Relaxed point defects in ScHf5N5 (C2/m)

Each is one defect in a periodic cell, named by the atoms that it adds and removes. Nearby atoms may have rearranged, and its site needn't be the most stable one. Unless it was free, the lattice is the bulk crystal's, which may come from another functional.

Mg in place of one Sc atom (Hf30MgN30Sc5), relaxed in r2SCAN:
66
Lattice="-3.0054 6.8058 -6.031 -6.0108 0 -12.062 -10.0875 0 -0.0012" pbc="T T T"
Hf -15.083 4.537 -15.078
N -12.061 2.268 -14.062
Hf -12.088 4.538 -14.056
N -7.016 4.535 -14.062
Hf -7.039 2.26 -14.047
Hf -9.012 4.535 -13.051
Hf -14.064 2.261 -13.048
N -9.011 2.267 -13.047
N -14.062 4.534 -13.047
Sc -11.055 2.265 -12.063
N -6.011 2.252 -12.062
N -11.055 4.537 -12.063
Sc -6.011 4.541 -12.062
Hf -13.101 0 -11.074
N -8.042 0 -11.078
N -13.098 2.267 -11.078
Hf -8.045 2.261 -11.078
Hf -13.097 4.535 -11.074
N -8.048 4.534 -11.078
N -15.105 0 -10.078
Hf -10.032 0 -10.066
Hf -15.07 2.26 -10.078
N -10.048 2.268 -10.063
N -15.094 4.535 -10.063
Hf -10.021 4.538 -10.069
Hf -7.03 0 -9.055
Hf -12.077 2.269 -9.047
Hf -7.026 4.537 -9.047
N -9.051 0 -8.034
Hf -4.034 0 -8.021
Hf -9.083 2.268 -8.025
N -4.01 2.27 -8.031
N -9.055 4.538 -8.031
Hf -4.033 4.546 -8.016
Hf -11.053 0 -7.02
N -6.008 0 -7.021
N -11.056 2.272 -7.016
Hf -6.007 2.27 -7.02
Hf -11.059 4.545 -7.017
N -6.006 4.538 -7.016
Sc -8.049 0 -6.032
N -3.005 0 -6.031
N -8.049 2.268 -6.032
Sc -3.005 2.265 -6.031
Sc -8.049 4.541 -6.032
N -3.005 4.553 -6.031
N -10.091 0 -5.043
Hf -5.045 0 -5.043
Hf -10.092 2.27 -5.043
N -5.042 2.272 -5.047
N -10.093 4.538 -5.047
Hf -5.04 4.545 -5.047
Hf -12.064 0 -4.043
N -7.047 0 -4.029
N -12.088 2.27 -4.032
Hf -7.015 2.268 -4.038
Hf -12.065 4.546 -4.047
N -7.043 4.538 -4.032
Hf -9.069 0 -3.009
Hf -4.021 2.269 -3.016
Hf -6.067 0 -1.997
N -0.993 0 -1.985
N -8.057 0 -0.985
Hf -2.997 0 -0.989
N -5.044 0 -0.001
Mg 0 0 0
